Relaxed point defects in SbGaSe (Pbam)

Each is one defect in a periodic cell, named by the atoms that it adds and removes. Nearby atoms may have rearranged, and its site needn't be the most stable one. Unless it was free, the lattice is the bulk crystal's, which may come from another functional.

One interstitial Sb atom (Ga24Sb25Se24, charge +1), loosely relaxed in r2SCAN+rVV10:
73
Lattice="-10.3139 0 0 0 0 -11.7852 0 -16.3761 0" pbc="T T T"
Ga -3.404 -12.332 -11.757
Sb -6.04 -6.575 -11.706
Se -0.376 -6.229 -11.732
Ga -1.776 -4.192 -11.724
Ga -6.911 -4.002 -11.714
Se -5.54 -2.027 -11.717
Sb -0.621 -1.817 -11.726
Sb -3.481 -7.907 -11.645
Sb -5.062 -10.292 -11.424
Sb -8.226 -16.012 -9.895
Ga -6.313 -14.23 -9.884
Se -1.832 -12.737 -9.857
Se -7.307 -11.986 -9.868
Se -3.268 -4.652 -9.77
Se -8.385 -3.648 -9.769
Sb -2.187 -0.503 -9.763
Ga -1.1 -10.38 -9.749
Sb -7.471 -7.86 -9.656
Ga -9.242 -5.936 -9.741
Ga -4.049 -2.324 -9.739
Sb -2.732 -8.454 -8.85
Sb -4.897 -10.222 -8.507
Se -4.765 -14.494 -7.95
Ga -3.468 -12.4 -7.996
Sb -9.749 -14.764 -7.859
Ga -8.636 -12.38 -7.811
Se -9.839 -10.261 -7.802
Sb -5.775 -6.49 -7.82
Ga -1.805 -4.201 -7.783
Ga -6.899 -4.077 -7.785
Se -5.567 -2.027 -7.803
Sb -0.637 -1.83 -7.793
Se -0.358 -6.186 -7.747
Se -2.012 -12.762 -5.973
Sb -8.114 -16.047 -5.932
Ga -6.234 -14.226 -5.947
Se -7.043 -11.921 -5.947
Ga -1.085 -10.486 -5.894
Sb -7.316 -7.787 -5.836
Ga -9.14 -5.91 -5.819
Se -3.303 -4.664 -5.832
Se -8.374 -3.599 -5.831
Ga -4.072 -2.326 -5.829
Sb -2.19 -0.515 -5.826
Sb -2.89 -8.596 -5.734
Sb -9.705 -14.729 -3.991
Ga -8.543 -12.36 -3.993
Ga -3.481 -12.39 -3.985
Se -9.841 -10.288 -3.983
Sb -4.751 -10.084 -4.045
Se -4.767 -14.475 -3.939
Sb -5.771 -6.455 -3.858
Se -0.35 -6.199 -3.884
Ga -1.808 -4.215 -3.867
Ga -6.901 -4.05 -3.868
Se -5.563 -2.009 -3.858
Sb -0.631 -1.843 -3.865
Sb -2.829 -8.445 -2.733
Ga -1.124 -10.374 -2.08
Sb -8.149 -15.99 -1.982
Ga -6.27 -14.165 -1.966
Se -1.98 -12.674 -1.991
Se -7.15 -11.877 -1.993
Sb -7.397 -7.872 -2.013
Ga -9.196 -5.958 -1.919
Se -3.286 -4.655 -1.887
Se -8.377 -3.652 -1.884
Ga -4.05 -2.322 -1.914
Sb -2.183 -0.506 -1.912
Sb -9.813 -14.709 -0.082
Ga -8.747 -12.289 -0.098
Se -4.737 -14.416 -0.014
Se -9.991 -10.133 -0.039

One interstitial Sb atom (Ga24Sb25Se24, charge +3), relaxed in r2SCAN+rVV10:
73
Lattice="-10.3139 0 0 0 0 -11.7852 0 -16.3761 0" pbc="T T T"
Sb -1.784 -14.988 -11.762
Sb -9.205 -14.629 -11.754
Se -4.784 -14.21 -11.751
Ga -3.476 -12.068 -11.755
Se -9.808 -10.117 -11.752
Sb -4.543 -9.676 -11.762
Sb -5.908 -6.405 -11.758
Se -0.527 -6.351 -11.764
Ga -1.899 -4.345 -11.766
Ga -7.135 -4.063 -11.766
Sb -0.543 -2.077 -11.754
Se -5.768 -1.968 -11.766
Ga -8.381 -12.075 -11.746
Se -1.911 -12.63 -9.825
Ga -0.997 -10.32 -9.779
Sb -7.43 -7.758 -9.8
Ga -9.355 -5.991 -9.783
Se -3.387 -4.62 -9.787
Se -8.586 -3.645 -9.782
Ga -4.315 -2.373 -9.824
Sb -2.183 -0.796 -9.815
Ga -6.188 -14.08 -9.684
Se -6.966 -11.759 -9.743
Sb -2.917 -8.537 -9.746
Sb -8.008 -15.982 -9.614
Sb -9.705 -14.544 -7.847
Se -4.629 -14.383 -7.798
Ga -3.335 -12.283 -7.771
Ga -8.495 -12.17 -7.799
Se -9.815 -10.106 -7.818
Sb -4.498 -9.901 -7.829
Sb -5.877 -6.462 -7.821
Se -0.555 -6.232 -7.827
Ga -1.872 -4.17 -7.814
Ga -7.055 -4.083 -7.835
Se -5.702 -1.993 -7.833
Sb -0.594 -1.8 -7.715
Sb -8.159 -15.858 -5.858
Ga -6.189 -14.101 -5.86
Se -1.787 -12.714 -5.863
Se -6.976 -11.773 -5.853
Ga -1.034 -10.371 -5.869
Sb -2.939 -8.572 -5.871
Sb -7.448 -7.777 -5.875
Ga -9.347 -5.977 -5.878
Se -3.383 -4.582 -5.876
Se -8.55 -3.643 -5.874
Ga -4.159 -2.267 -5.871
Sb -2.265 -0.438 -5.866
Ga -3.348 -12.262 -3.964
Sb -0.584 -1.817 -4.022
Sb -9.702 -14.547 -3.874
Se -4.633 -14.367 -3.918
Ga -8.498 -12.17 -3.915
Se -9.82 -10.104 -3.91
Sb -4.493 -9.866 -3.904
Sb -5.882 -6.464 -3.912
Se -0.548 -6.243 -3.921
Ga -1.867 -4.182 -3.932
Ga -7.055 -4.083 -3.907
Se -5.699 -1.993 -3.909
Sb -8.001 -15.982 -2.099
Ga -6.188 -14.076 -2.031
Se -6.97 -11.76 -1.96
Sb -2.904 -8.52 -1.968
Ga -9.353 -5.993 -1.96
Se -3.385 -4.617 -1.968
Se -8.587 -3.646 -1.97
Se -1.925 -12.612 -1.902
Ga -0.992 -10.313 -1.945
Sb -7.429 -7.761 -1.941
Ga -4.304 -2.367 -1.917
Sb -2.166 -0.798 -1.928

One interstitial Sb atom (Ga24Sb25Se24, charge -1), loosely relaxed in r2SCAN+rVV10:
73
Lattice="-10.3139 0 0 0 0 -11.7852 0 -16.3761 0" pbc="T T T"
Sb -4.36 -9.629 -11.752
Sb -9.772 -14.551 -11.747
Sb -5.02 -13.729 -11.701
Ga -8.631 -12.152 -11.729
Ga -3.167 -11.963 -11.728
Se -9.911 -10.044 -11.736
Se -3.306 -4.611 -9.865
Se -8.453 -3.645 -9.857
Sb -7.439 -7.781 -9.839
Ga -9.292 -5.947 -9.847
Ga -4.08 -2.274 -9.844
Sb -2.161 -0.469 -9.773
Sb -8.269 -15.83 -9.704
Se -1.799 -12.616 -9.739
Se -7.222 -11.664 -9.697
Ga -1.044 -10.278 -9.717
Sb -2.894 -8.442 -9.671
Ga -6.425 -13.991 -9.563
Sb -4.58 -9.901 -7.9
Sb -5.815 -6.456 -7.925
Se -0.457 -6.281 -7.868
Ga -1.824 -4.23 -7.872
Ga -6.935 -4.064 -7.91
Se -5.599 -2.006 -7.883
Sb -0.528 -1.963 -7.886
Sb -9.854 -14.512 -7.756
Se -4.761 -14.325 -7.765
Ga -3.396 -12.267 -7.837
Ga -8.673 -12.118 -7.745
Se -9.91 -10.006 -7.716
Se -8.409 -3.64 -5.951
Sb -8.188 -15.838 -5.86
Sb -3.127 -8.589 -5.852
Sb -7.337 -7.736 -5.92
Ga -9.244 -5.948 -5.936
Se -3.365 -4.663 -5.941
Ga -4.084 -2.308 -5.923
Sb -2.076 -0.618 -5.926
Ga -6.273 -14.028 -5.83
Se -1.938 -12.657 -5.84
Se -7.098 -11.722 -5.837
Ga -1.18 -10.318 -5.84
Sb -0.479 -2.052 -4.051
Se -9.914 -10.025 -3.967
Se -0.453 -6.309 -3.998
Ga -1.84 -4.278 -3.994
Ga -6.965 -4.038 -3.955
Se -5.609 -1.986 -3.971
Sb -9.823 -14.56 -3.928
Se -4.772 -14.317 -3.889
Ga -3.407 -12.26 -3.853
Ga -8.679 -12.142 -3.935
Sb -5.824 -6.426 -3.92
Sb -4.585 -9.89 -3.807
Sb -2.028 -0.561 -2.187
Ga -6.409 -13.952 -2.076
Sb -8.216 -15.829 -1.963
Se -7.244 -11.653 -1.979
Ga -1.048 -10.293 -1.97
Sb -2.877 -8.441 -2.034
Sb -7.428 -7.775 -2.017
Ga -9.295 -5.951 -2.015
Se -3.309 -4.62 -2.003
Se -8.477 -3.641 -2.001
Ga -4.053 -2.259 -2.024
Se -1.821 -12.621 -1.937
Se -3.786 -15.843 -0.155
Sb -5.872 -6.515 -0.029
Se -0.481 -6.204 -0.037
Ga -6.97 -4.115 -0.035
Ga -1.825 -4.13 -0.037
Se -5.61 -2.099 -0.046
Sb -0.619 -1.763 -0.01

One interstitial Sb atom (Ga24Sb25Se24, charge -3), relaxed in r2SCAN+rVV10:
73
Lattice="-10.3139 0 0 0 0 -11.7852 0 -16.3761 0" pbc="T T T"
Sb -5.903 -6.427 -11.754
Se -0.506 -6.187 -11.696
Ga -1.936 -4.178 -11.663
Ga -7.031 -4.03 -11.693
Se -5.561 -2.071 -11.653
Sb -0.715 -1.795 -11.662
Sb -9.983 -14.414 -10.258
Sb -7.728 -16.124 -10.06
Se -6.785 -11.779 -10.129
Ga -6.094 -14.072 -9.899
Sb -2.972 -8.501 -9.883
Se -2.07 -12.494 -9.803
Ga -1.035 -10.27 -9.826
Se -3.482 -4.738 -9.833
Sb -7.422 -7.71 -9.749
Ga -9.34 -5.932 -9.702
Se -8.551 -3.592 -9.743
Sb -2.254 -0.461 -9.703
Ga -4.08 -2.385 -9.649
Ga -8.506 -12.432 -8.111
Se -9.82 -10.024 -7.939
Sb -4.61 -9.747 -7.923
Se -4.701 -14.344 -7.82
Ga -3.571 -12.165 -7.85
Sb -5.879 -6.374 -7.779
Se -0.527 -6.26 -7.786
Ga -7.061 -4.004 -7.773
Ga -1.896 -4.045 -7.792
Se -5.656 -2.002 -7.737
Sb -0.481 -1.528 -7.747
Sb -9.211 -15.333 -7.594
Se -1.931 -12.553 -6.03
Ga -0.999 -10.277 -6.024
Se -6.77 -11.767 -5.872
Sb -2.96 -8.523 -5.948
Ga -9.346 -5.932 -5.863
Ga -4.074 -2.392 -5.861
Sb -7.434 -7.717 -5.836
Se -8.546 -3.598 -5.81
Sb -2.253 -0.474 -5.802
Ga -6.135 -14.104 -5.749
Se -3.445 -4.726 -5.71
Sb -7.775 -16.05 -4.935
Sb -9.875 -14.213 -4.468
Ga -8.359 -12.101 -4.061
Ga -3.334 -12.16 -4.007
Se -9.804 -10.06 -4.016
Sb -4.509 -9.807 -3.957
Se -4.428 -14.314 -3.911
Se -0.501 -6.185 -3.87
Ga -1.916 -4.174 -3.859
Ga -7.031 -4.058 -3.854
Se -5.545 -2.104 -3.852
Sb -5.913 -6.466 -3.802
Sb -0.7 -1.791 -3.83
Ga -6.01 -14.119 -2.01
Se -1.89 -12.514 -2.018
Se -6.971 -11.864 -2.011
Ga -0.965 -10.262 -2.006
Sb -2.868 -8.468 -2.035
Sb -7.541 -16.228 -1.879
Sb -7.54 -7.771 -1.872
Ga -9.343 -5.899 -1.887
Se -3.328 -4.659 -1.88
Se -8.524 -3.579 -1.889
Ga -4.087 -2.33 -1.85
Sb -2.235 -0.454 -1.864
Sb -9.854 -14.675 -1.591
Se -4.49 -14.31 -0.05
Ga -8.64 -12.515 -0.054
Ga -3.424 -12.133 -0.069
Sb -4.534 -9.749 -0.112
Se -9.823 -10.246 -0.014

One interstitial Sb atom (Ga24Sb25Se24, charge +2, atomic moments summing to 0.5 μB), relaxed in r2SCAN+rVV10:
73
Lattice="-10.3139 0 0 0 0 -11.7852 0 -16.3761 0" pbc="T T T"
Sb -9.287 -14.667 -11.756
Se -4.799 -14.181 -11.761
Ga -8.442 -12.115 -11.756
Ga -3.443 -12.065 -11.782
Se -9.831 -10.123 -11.762
Sb -4.531 -9.678 -11.764
Sb -5.919 -6.408 -11.752
Se -0.521 -6.345 -11.759
Ga -7.123 -4.05 -11.763
Se -5.734 -1.974 -11.756
Ga -1.89 -4.329 -11.742
Sb -0.537 -2.066 -11.698
Se -1.911 -12.62 -9.828
Se -7.005 -11.762 -9.763
Ga -1.014 -10.322 -9.784
Sb -2.912 -8.52 -9.751
Sb -7.441 -7.769 -9.8
Ga -9.353 -5.987 -9.775
Se -3.389 -4.625 -9.778
Se -8.569 -3.651 -9.761
Ga -4.23 -2.325 -9.82
Ga -6.209 -14.074 -9.692
Sb -2.117 -0.723 -9.72
Sb -8.016 -15.985 -9.628
Sb -9.713 -14.56 -7.847
Se -4.646 -14.348 -7.807
Ga -3.334 -12.254 -7.794
Ga -8.514 -12.178 -7.805
Se -9.819 -10.103 -7.828
Sb -4.5 -9.875 -7.833
Sb -5.863 -6.495 -7.827
Se -0.539 -6.254 -7.81
Ga -1.894 -4.209 -7.783
Ga -7.007 -4.108 -7.842
Se -5.695 -2.011 -7.849
Sb -0.573 -1.908 -7.591
Sb -8.153 -15.86 -5.86
Ga -6.2 -14.083 -5.861
Se -1.794 -12.695 -5.877
Se -6.999 -11.763 -5.857
Ga -1.031 -10.355 -5.877
Sb -2.937 -8.555 -5.876
Sb -7.429 -7.79 -5.858
Ga -9.318 -5.981 -5.866
Se -3.442 -4.615 -5.871
Se -8.451 -3.679 -5.855
Ga -4.183 -2.281 -5.877
Sb -2.313 -0.448 -5.882
Sb -0.584 -1.876 -4.135
Ga -3.343 -12.22 -3.97
Ga -1.89 -4.201 -3.96
Sb -9.711 -14.558 -3.88
Se -4.642 -14.33 -3.92
Ga -8.523 -12.17 -3.918
Se -9.819 -10.084 -3.922
Sb -4.502 -9.837 -3.911
Sb -5.86 -6.496 -3.881
Se -0.54 -6.248 -3.924
Ga -7.001 -4.104 -3.875
Se -5.683 -1.997 -3.891
Sb -8.012 -15.98 -2.091
Ga -6.207 -14.067 -2.034
Se -1.909 -12.564 -1.952
Se -7.008 -11.759 -1.956
Ga -1.017 -10.277 -1.968
Sb -2.923 -8.483 -1.974
Ga -9.352 -5.982 -1.957
Se -3.371 -4.601 -1.957
Se -8.576 -3.644 -1.971
Sb -2.086 -0.815 -1.95
Sb -7.444 -7.77 -1.927
Ga -4.252 -2.328 -1.904
Sb -1.872 -15.045 -0.04

One interstitial Se atom (Ga24Sb24Se25, charge +2), loosely relaxed in r2SCAN+rVV10:
73
Lattice="-10.3139 0 0 0 0 -11.7852 0 -16.3761 0" pbc="T T T"
Sb -9.763 -14.705 -11.779
Ga -3.395 -12.366 -11.777
Ga -8.646 -12.301 -11.779
Se -9.898 -10.142 -11.772
Sb -3.692 -8.321 -11.782
Sb -6.094 -6.634 -11.764
Se -0.451 -6.267 -11.768
Ga -1.801 -4.188 -11.767
Ga -6.921 -3.989 -11.768
Se -5.546 -2.03 -11.756
Sb -0.627 -1.814 -11.757
Sb -8.151 -15.988 -9.831
Ga -6.28 -14.156 -9.815
Se -1.909 -12.683 -9.837
Se -7.165 -11.874 -9.788
Ga -1.047 -10.392 -9.771
Ga -9.258 -6.007 -9.797
Se -3.293 -4.666 -9.815
Se -8.402 -3.71 -9.834
Ga -4.06 -2.329 -9.767
Sb -2.195 -0.508 -9.799
Sb -7.441 -7.907 -9.66
Sb -2.679 -8.397 -9.125
Sb -4.672 -10.067 -7.98
Se -4.734 -14.464 -7.879
Ga -3.424 -12.403 -7.857
Sb -5.771 -6.466 -7.852
Sb -9.716 -14.722 -7.841
Ga -8.57 -12.343 -7.809
Se -9.873 -10.249 -7.791
Se -0.367 -6.207 -7.797
Ga -1.823 -4.217 -7.823
Ga -6.919 -4.067 -7.828
Se -5.587 -2.024 -7.84
Sb -0.643 -1.846 -7.839
Sb -8.12 -16.015 -5.891
Ga -6.225 -14.201 -5.888
Se -1.94 -12.806 -5.879
Se -7.026 -11.884 -5.885
Ga -1.135 -10.491 -5.887
Sb -3.141 -8.756 -5.883
Sb -7.318 -7.77 -5.879
Ga -9.146 -5.905 -5.883
Se -3.332 -4.677 -5.874
Se -8.398 -3.592 -5.882
Ga -4.089 -2.331 -5.865
Sb -2.185 -0.533 -5.868
Ga -8.594 -12.348 -3.981
Se -9.869 -10.238 -3.979
Se -0.359 -6.197 -3.961
Sb -9.724 -14.736 -3.946
Se -4.735 -14.458 -3.892
Ga -3.412 -12.403 -3.899
Sb -5.779 -6.464 -3.893
Ga -1.831 -4.22 -3.919
Ga -6.925 -4.065 -3.921
Se -5.591 -2.023 -3.894
Sb -0.641 -1.856 -3.891
Sb -4.653 -10.063 -3.782
Sb -2.657 -8.381 -2.648
Sb -7.445 -7.907 -2.092
Ga -6.29 -14.157 -1.969
Se -7.195 -11.882 -1.994
Ga -1.037 -10.384 -1.995
Ga -9.258 -6.003 -1.954
Ga -4.064 -2.329 -1.961
Sb -8.158 -15.989 -1.94
Se -1.892 -12.681 -1.918
Se -3.303 -4.671 -1.932
Se -8.408 -3.704 -1.92
Sb -2.19 -0.515 -1.946
Se -4.758 -14.376 -0.002
Se -4.94 -10.52 -0.029

One interstitial Se atom (Ga24Sb24Se25, charge +4), loosely relaxed in r2SCAN+rVV10:
73
Lattice="-10.3139 0 0 0 0 -11.7852 0 -16.3761 0" pbc="T T T"
Sb -9.732 -14.525 -11.751
Se -4.666 -14.384 -11.758
Ga -3.244 -12.324 -11.707
Ga -8.505 -12.142 -11.734
Se -9.8 -10.098 -11.707
Sb -4.442 -9.948 -11.729
Se -7.823 -15.757 -10.298
Ga -4.096 -2.238 -10.089
Sb -2.27 -0.342 -10.148
Sb -7.353 -7.715 -10
Ga -9.249 -5.909 -10.008
Se -3.317 -4.561 -10.048
Se -8.423 -3.569 -9.968
Ga -6.099 -14.062 -9.795
Sb -2.895 -8.622 -9.763
Se -1.766 -12.775 -9.728
Se -7.083 -11.879 -9.682
Ga -0.996 -10.427 -9.746
Ga -1.893 -4.301 -8.052
Se -5.522 -2.015 -8.053
Sb -5.759 -6.483 -8.014
Se -0.438 -6.214 -8.039
Ga -6.887 -4.102 -8.045
Sb -1.091 -1.727 -8.021
Sb -8.603 -0.806 -8.044
Ga -3.374 -12.286 -7.861
Se -4.674 -14.457 -7.831
Se -9.793 -10.173 -7.78
Sb -4.521 -9.895 -7.837
Ga -8.494 -12.232 -7.646
Sb -9.873 -14.502 -7.042
Sb -7.371 -7.723 -6.051
Ga -9.268 -5.923 -6.066
Se -3.307 -4.581 -6.059
Se -8.422 -3.59 -6.114
Ga -4.097 -2.271 -6.032
Se -1.912 -12.66 -5.864
Ga -1.036 -10.347 -5.852
Sb -2.954 -8.576 -5.87
Sb -2.303 -0.35 -5.898
Ga -6.033 -14.064 -5.784
Se -6.901 -11.789 -5.785
Sb -7.83 -15.993 -5.456
Sb -5.816 -6.38 -4.095
Se -0.447 -6.208 -4.107
Ga -1.78 -4.165 -4.105
Ga -6.983 -3.995 -4.077
Se -5.579 -1.959 -4.082
Sb -0.605 -1.775 -4.121
Sb -9.9 -14.345 -3.955
Ga -8.471 -12.068 -3.87
Se -9.823 -10.048 -3.899
Sb -4.455 -9.874 -3.852
Se -4.587 -14.372 -3.811
Ga -3.3 -12.269 -3.812
Se -3.275 -4.573 -2.156
Sb -7.334 -7.706 -2.123
Ga -9.251 -5.915 -2.142
Se -8.501 -3.567 -2.142
Ga -4.045 -2.252 -2.128
Sb -2.116 -0.464 -2.12
Sb -8.194 -15.849 -2.043
Ga -6.196 -14.076 -1.922
Se -1.699 -12.727 -1.896
Se -6.992 -11.762 -1.892
Ga -0.977 -10.355 -1.903
Sb -2.897 -8.576 -1.88
Sb -5.793 -6.373 -0.155
Se -0.438 -6.207 -0.17
Ga -1.772 -4.166 -0.199
Ga -6.975 -3.995 -0.203
Se -5.611 -1.943 -0.227
Sb -0.574 -1.783 -0.14

One interstitial Se atom (Ga24Sb24Se25, charge -2), loosely relaxed in r2SCAN+rVV10:
73
Lattice="-10.3139 0 0 0 0 -11.7852 0 -16.3761 0" pbc="T T T"
Sb -5.89 -6.467 -11.781
Ga -8.653 -12.294 -11.593
Se -0.458 -12.652 -10.26
Ga -0.774 -10.364 -9.891
Ga -5.779 -14.024 -9.776
Se -3.307 -13.366 -9.765
Se -6.921 -11.778 -9.808
Sb -2.938 -8.849 -9.796
Sb -7.46 -7.77 -9.822
Ga -9.337 -5.947 -9.828
Se -3.371 -4.613 -9.825
Se -8.544 -3.622 -9.827
Ga -4.163 -2.282 -9.822
Sb -2.249 -0.471 -9.816
Sb -7.739 -15.866 -9.724
Sb -9.578 -14.56 -7.984
Ga -8.43 -12.174 -7.866
Sb -5.888 -6.465 -7.858
Se -0.529 -6.215 -7.862
Ga -1.873 -4.151 -7.866
Ga -7.042 -4.069 -7.858
Sb -0.677 -1.778 -7.855
Se -9.703 -10.028 -7.791
Sb -4.58 -9.979 -7.776
Se -5.672 -2.024 -7.845
Ga -3.619 -12.43 -7.558
Se -4.865 -14.541 -7.376
Se -1.774 -12.699 -5.904
Ga -1.017 -10.362 -5.946
Sb -2.953 -8.598 -5.92
Sb -7.438 -7.751 -5.867
Ga -9.334 -5.942 -5.892
Se -3.361 -4.608 -5.91
Se -8.533 -3.619 -5.894
Ga -4.145 -2.285 -5.903
Sb -2.255 -0.464 -5.901
Sb -8.294 -15.886 -5.797
Se -7.104 -11.793 -5.76
Ga -6.391 -14.124 -5.634
Sb -9.907 -14.565 -3.877
Se -4.649 -14.298 -3.91
Ga -3.24 -12.28 -3.892
Ga -8.679 -12.187 -3.874
Se -9.934 -10.073 -3.915
Sb -4.465 -9.919 -3.924
Sb -5.843 -6.412 -3.945
Se -0.536 -6.21 -3.93
Ga -1.899 -4.159 -3.926
Ga -7.028 -4.051 -3.933
Se -5.647 -2.014 -3.947
Sb -0.73 -1.785 -3.91
Sb -8.037 -16.042 -2.301
Ga -6.351 -14.074 -2.165
Se -7.151 -11.799 -1.99
Sb -7.418 -7.755 -2.01
Ga -9.329 -5.958 -1.967
Se -3.389 -4.593 -1.962
Se -8.533 -3.631 -1.973
Ga -4.165 -2.265 -1.959
Sb -2.283 -0.437 -1.961
Se -1.801 -12.641 -1.88
Sb -2.978 -8.573 -1.923
Ga -1.002 -10.294 -1.848
Se -4.878 -14.52 -0.383
Ga -3.604 -12.404 -0.189
Sb -9.303 -14.932 -0.079
Se -9.629 -9.834 -0.114
Sb -4.581 -9.95 -0.046
Se -0.536 -6.21 -0.005
Ga -7.046 -4.071 -0.001
Ga -1.87 -4.132 -0.004
Se -5.692 -2.015 -0.002
Sb -0.68 -1.74 -0.011

One interstitial Se atom (Ga24Sb24Se25, charge -4), relaxed in r2SCAN+rVV10:
73
Lattice="-10.3139 0 0 0 0 -11.7852 0 -16.3761 0" pbc="T T T"
Sb -9.734 -14.473 -11.784
Ga -3.073 -12.797 -11.77
Ga -8.278 -12.236 -11.769
Se -9.809 -10.182 -11.777
Sb -5.718 -7.034 -11.777
Sb -0.624 -1.69 -11.774
Se -5.815 -13.019 -11.745
Ga -4.085 -2.145 -9.877
Ga -0.989 -10.462 -9.8
Sb -2.827 -8.597 -9.796
Ga -9.256 -5.848 -9.838
Se -3.316 -4.501 -9.839
Se -8.502 -3.554 -9.771
Sb -2.196 -0.313 -9.832
Sb -8.265 -15.813 -9.748
Sb -7.523 -7.822 -9.745
Ga -6.459 -13.935 -9.595
Se -1.543 -12.806 -9.514
Se -7.348 -11.633 -9.427
Sb -4.54 -9.946 -7.981
Se -4.717 -14.34 -7.888
Ga -3.318 -12.305 -7.901
Sb -5.826 -6.42 -7.94
Se -0.464 -6.22 -7.856
Ga -6.98 -4.026 -7.905
Se -5.598 -1.988 -7.878
Ga -1.816 -4.144 -7.841
Sb -0.601 -1.838 -7.845
Sb -9.808 -14.619 -7.676
Se -9.972 -10.032 -7.699
Ga -8.772 -12.174 -7.609
Sb -7.993 -15.998 -5.921
Ga -6.206 -14.094 -5.884
Se -1.985 -12.661 -5.859
Se -7.06 -11.793 -5.864
Ga -1.252 -10.319 -5.866
Sb -3.182 -8.596 -5.885
Sb -7.322 -7.682 -5.894
Ga -9.264 -5.909 -5.903
Se -3.362 -4.618 -5.903
Se -8.426 -3.607 -5.929
Ga -4.118 -2.27 -5.894
Sb -2.192 -0.535 -5.886
Sb -9.741 -14.732 -4.066
Ga -8.775 -12.245 -4.125
Se -9.938 -10.07 -4.059
Sb -0.588 -1.911 -3.969
Se -4.724 -14.335 -3.875
Sb -5.846 -6.381 -3.852
Se -0.461 -6.25 -3.95
Ga -1.835 -4.185 -3.944
Ga -7.015 -3.993 -3.916
Se -5.613 -1.968 -3.923
Ga -3.34 -12.285 -3.836
Sb -4.559 -9.922 -3.791
Se -7.341 -11.684 -2.314
Se -1.552 -12.788 -2.242
Ga -6.417 -13.967 -2.114
Se -8.549 -3.542 -2.056
Ga -0.98 -10.454 -1.976
Sb -2.809 -8.578 -1.991
Sb -7.512 -7.804 -2.043
Ga -9.266 -5.848 -1.961
Sb -2.159 -0.347 -1.999
Sb -8.204 -15.863 -1.948
Se -3.336 -4.527 -1.949
Ga -4.083 -2.148 -1.921
Se -3.672 -15.326 -0.07
Sb -4.392 -9.838 -0.015
Se -0.479 -6.115 -0.002
Ga -6.839 -4.264 -0.033
Ga -1.828 -4.045 -0.006
Se -5.629 -1.948 -0.005

One interstitial Se atom (Ga24Sb24Se25, charge +1, atomic moments summing to 0.6 μB), loosely relaxed in r2SCAN+rVV10:
73
Lattice="-10.3139 0 0 0 0 -11.7852 0 -16.3761 0" pbc="T T T"
Se -4.72 -14.543 -11.775
Ga -3.287 -12.567 -11.769
Ga -8.567 -12.366 -11.781
Se -9.805 -10.222 -11.776
Sb -3.819 -8.502 -11.78
Sb -6.028 -6.376 -11.767
Se -0.485 -6.22 -11.773
Ga -1.858 -4.169 -11.774
Ga -7.107 -3.893 -11.772
Se -5.642 -1.958 -11.772
Sb -0.688 -1.795 -11.765
Se -4.845 -10.786 -11.717
Sb -8.124 -16.032 -9.809
Ga -6.237 -14.216 -9.806
Se -1.81 -12.793 -9.81
Se -7.137 -11.938 -9.765
Ga -0.957 -10.494 -9.798
Sb -7.441 -7.768 -9.767
Ga -9.304 -5.918 -9.793
Se -3.351 -4.621 -9.823
Se -8.536 -3.59 -9.772
Ga -4.138 -2.288 -9.808
Sb -2.249 -0.485 -9.809
Sb -2.528 -8.457 -9.298
Sb -4.554 -10.026 -8.035
Se -4.684 -14.476 -7.877
Ga -3.374 -12.4 -7.873
Sb -5.821 -6.42 -7.858
Se -5.635 -1.976 -7.858
Sb -9.68 -14.778 -7.806
Ga -8.542 -12.396 -7.787
Se -9.824 -10.301 -7.785
Se -0.426 -6.152 -7.787
Ga -1.879 -4.163 -7.831
Ga -6.979 -4.022 -7.844
Sb -0.714 -1.784 -7.821
Sb -8.047 -16.064 -5.888
Ga -6.175 -14.229 -5.888
Se -1.926 -12.815 -5.871
Se -6.978 -11.919 -5.883
Ga -1.106 -10.503 -5.883
Sb -3.108 -8.762 -5.885
Sb -7.356 -7.732 -5.874
Ga -9.196 -5.869 -5.881
Se -3.378 -4.625 -5.88
Se -8.44 -3.558 -5.883
Ga -4.153 -2.29 -5.876
Sb -2.279 -0.475 -5.867
Sb -9.672 -14.78 -3.966
Ga -8.537 -12.394 -3.977
Se -9.824 -10.299 -3.975
Se -0.419 -6.158 -3.971
Se -4.692 -14.478 -3.891
Ga -3.389 -12.401 -3.884
Sb -5.825 -6.415 -3.884
Ga -1.879 -4.174 -3.923
Ga -6.983 -4.018 -3.912
Se -5.639 -1.972 -3.899
Sb -0.707 -1.799 -3.92
Sb -4.567 -10.026 -3.757
Sb -2.544 -8.458 -2.484
Sb -8.116 -16.034 -1.955
Ga -6.236 -14.213 -1.96
Se -7.127 -11.933 -1.998
Ga -0.96 -10.484 -1.966
Sb -7.439 -7.771 -1.986
Ga -9.299 -5.92 -1.963
Se -8.542 -3.59 -1.99
Ga -4.135 -2.287 -1.951
Se -1.821 -12.78 -1.943
Se -3.358 -4.625 -1.942
Sb -2.242 -0.485 -1.949
Sb -9.703 -14.753 0
